Relaxed surfaces of Hf2V3Co (P63/mmc)

Miller indices refer to the conventional cell with roughly a = 5.1 Å, c = 8.2 Å. A slab's termination, or an adsorbate's site, needn't be the most stable one. Unless it was free, the lattice is the bulk crystal's, which may come from another functional.

A (11-20) slab (10 Co, 20 Hf and 30 V atoms, net moment 4.5 μB), relaxed in r2SCAN with the first 24 atoms held:
60
Lattice="8.1902 0 0 0 8.856 0 0 0 26.5151" pbc="T T F"
Hf 0.483 1.476 11.346
Hf 3.612 1.476 11.346
V 6.143 2.94 11.346
Co 0 4.428 11.346
Co 4.095 4.428 11.346
V 2.048 5.916 11.346
Hf 4.579 7.38 11.346
Hf 7.707 7.38 11.346
V 6.143 0.744 12.613
V 2.048 3.684 12.635
V 6.143 5.172 12.635
V 2.048 8.112 12.613
Co 0 0 13.902
Co 4.095 0 13.902
V 2.048 1.488 13.902
Hf 4.579 2.952 13.902
Hf 7.707 2.952 13.902
Hf 0.483 5.904 13.902
Hf 3.612 5.904 13.902
V 6.143 7.368 13.902
V 6.143 0.744 15.191
V 2.048 3.684 15.17
V 6.143 5.172 15.17
V 2.048 8.112 15.191
V 2.048 3.855 7.545
V 6.143 5.001 7.545
V 6.143 0.631 7.603
V 2.048 8.225 7.603
Co 0 0 8.843
Co 4.095 0 8.843
V 2.048 1.562 8.85
Hf 4.579 2.921 8.788
Hf 7.706 2.921 8.788
Hf 0.484 5.935 8.788
Hf 3.611 5.935 8.788
V 6.143 7.294 8.85
V 2.048 3.702 9.979
V 6.143 5.154 9.979
V 6.143 0.77 10.059
V 2.048 8.086 10.059
Hf 0.5 1.497 16.456
Hf 3.595 1.497 16.456
V 6.143 2.98 16.478
Co 0 4.428 16.479
Co 4.095 4.428 16.479
V 2.048 5.876 16.478
Hf 4.595 7.359 16.456
Hf 7.69 7.359 16.456
V 6.143 0.788 17.698
V 2.048 8.068 17.698
V 2.048 3.679 17.878
V 6.143 5.177 17.878
Co 0 0 18.715
Co 4.095 0 18.715
Hf 4.607 2.933 18.93
Hf 7.678 2.933 18.93
Hf 0.512 5.923 18.93
Hf 3.583 5.923 18.93
V 2.048 1.43 19.104
V 6.143 7.426 19.104

A (11-21) slab (10 Co, 20 Hf and 30 V atoms, net moment 8.9 μB), relaxed in r2SCAN with the first 24 atoms held:
60
Lattice="8.856 0 0 4.428 8.5799 0 0 0 26.7462" pbc="T T F"
V 0.744 0.047 11.181
V 5.172 0.053 11.161
V 10.344 4.34 11.171
Hf 5.904 5.833 11.637
Co 8.856 6.295 11.781
Hf 11.808 6.756 11.925
V 3.684 3.962 12.381
V 8.112 3.956 12.401
V 7.368 8.249 12.391
Hf 7.38 1.162 12.857
Co 4.428 1.624 13.001
Hf 1.476 2.085 13.145
V 5.916 3.578 13.611
V 5.172 7.872 13.601
V 9.6 7.865 13.622
Hf 10.332 5.071 14.077
Co 4.428 5.533 14.221
Hf 7.38 5.994 14.365
V 3.684 3.194 14.842
V 8.112 3.201 14.821
V 11.796 7.487 14.831
Hf 2.952 0.401 15.297
Co 8.856 0.862 15.442
Hf 5.904 1.324 15.586
V 3.128 1.348 7.506
V 3.61 5.552 7.602
V 8.283 5.592 7.553
Hf 7.223 2.743 8.016
Co 4.361 3.114 8.364
Hf 10.255 3.532 8.393
V 0.71 0.626 8.513
V 5.924 5.14 8.736
V 5.181 0.753 8.774
Hf 10.375 6.565 9.241
Co 4.413 7.038 9.427
Hf 7.361 7.551 9.473
V 8.098 4.755 9.839
V 7.417 0.488 9.939
V 3.647 4.66 9.94
Hf 2.922 1.86 10.422
Co 8.842 2.372 10.524
Hf 5.916 2.854 10.711
V 1.444 2.776 16.054
V 5.183 7.127 16.135
V 9.616 7.125 16.09
Hf 5.896 4.28 16.505
Co 8.844 4.793 16.679
Hf 2.92 5.274 16.77
V 3.608 2.459 17.224
V 7.387 6.696 17.308
V 8.072 2.403 17.402
Co 4.477 0.176 17.686
Hf 11.826 8.223 17.675
Hf 1.57 0.556 18.005
V 5.078 6.22 18.422
V 5.836 1.959 18.565
Co 4.318 4.012 18.735
V 9.55 6.527 18.673
Hf 10.24 3.653 18.759
Hf 7.313 4.546 19.124

A (10-14) slab (12 Co, 24 Hf and 36 V atoms, net moment 17.2 μB), relaxed in r2SCAN:
72
Lattice="5.113 0 0 0 19.5139 0 0 0 25.8927" pbc="T T F"
Hf 2.557 18.157 7.717
V 0 11.996 7.829
V 1.283 1.367 8.075
V 3.83 1.367 8.075
Hf 0 7.106 8.196
Co 2.557 5.429 8.503
V 1.289 9.825 8.484
V 3.824 9.825 8.484
Co 2.557 15.381 8.505
Hf 0 4.07 8.622
V 0 18.881 8.851
Hf 2.557 12.589 9.052
Hf 0 14.452 9.304
V 2.557 7.912 9.454
V 1.268 17.038 9.929
V 3.845 17.038 9.929
Hf 2.557 3.185 10.046
Co 0 11.472 10.027
Co 0 1.678 10.213
Hf 2.557 0.128 10.348
V 1.239 5.868 10.44
V 3.875 5.868 10.44
V 2.557 14.939 10.75
Hf 0 8.579 10.848
Hf 2.557 10.339 11.118
V 0 3.877 11.477
V 1.292 13.007 11.634
V 3.821 13.007 11.634
Hf 0 18.768 11.903
Co 2.557 7.447 11.986
Co 2.557 17.204 12.095
Hf 0 15.66 12.204
V 1.299 1.874 12.409
V 3.814 1.874 12.409
V 0 11.007 12.59
Hf 2.557 4.556 12.841
Hf 0 6.338 13.052
V 2.557 19.401 13.302
V 1.258 9.021 13.484
V 3.855 9.021 13.484
Hf 2.557 14.748 13.689
Co 0 13.205 13.798
Co 0 3.447 13.906
Hf 2.557 11.64 13.99
V 1.264 17.401 14.258
V 3.849 17.401 14.258
V 2.557 7.017 14.416
Hf 0 0.555 14.774
Hf 2.557 2.315 15.045
V 0 15.469 15.143
V 1.318 5.026 15.452
V 3.795 5.026 15.452
Hf 0 10.766 15.545
Co 2.557 9.216 15.679
Hf 0 7.71 15.846
Co 2.557 18.936 15.866
V 1.288 13.37 15.964
V 3.825 13.37 15.964
V 0 2.982 16.438
Hf 2.557 15.956 16.589
Hf 0 17.819 16.841
V 2.557 11.527 17.042
Hf 2.557 6.825 17.271
V 1.267 1.069 17.409
V 3.846 1.069 17.409
Co 0 5.465 17.389
Co 0 15.027 17.388
Hf 2.557 3.788 17.696
V 1.273 9.527 17.818
V 3.84 9.527 17.818
V 2.557 18.412 18.063
Hf 0 12.251 18.176

A (0001) slab (4 Co, 8 Hf and 12 V atoms, net moment 4.2 μB), relaxed in r2SCAN with the first 8 atoms held:
24
Lattice="5.113 0 0 -2.5565 4.428 0 0 0 29.8163" pbc="T T F"
Co 0 0 12.079
Hf 0 2.952 12.562
V 1.289 0.744 14.126
V 3.824 0.744 14.126
V 2.557 2.94 14.126
Hf 0 2.952 15.69
Co 0 0 16.174
Hf 2.557 1.476 16.657
Hf 0 2.952 7.643
Co 0 0 8.11
Hf 2.557 1.476 8.572
V 0 1.505 10.018
V -1.253 3.675 10.018
V 1.253 3.675 10.018
Hf 2.557 1.476 11.595
V 0 1.495 18.219
V -1.262 3.68 18.219
V 1.262 3.68 18.219
Hf 2.557 1.476 19.786
Co 0 0 20.329
Hf 0 2.952 20.776
V 1.342 0.775 22.262
V 3.771 0.775 22.262
V 2.557 2.879 22.262
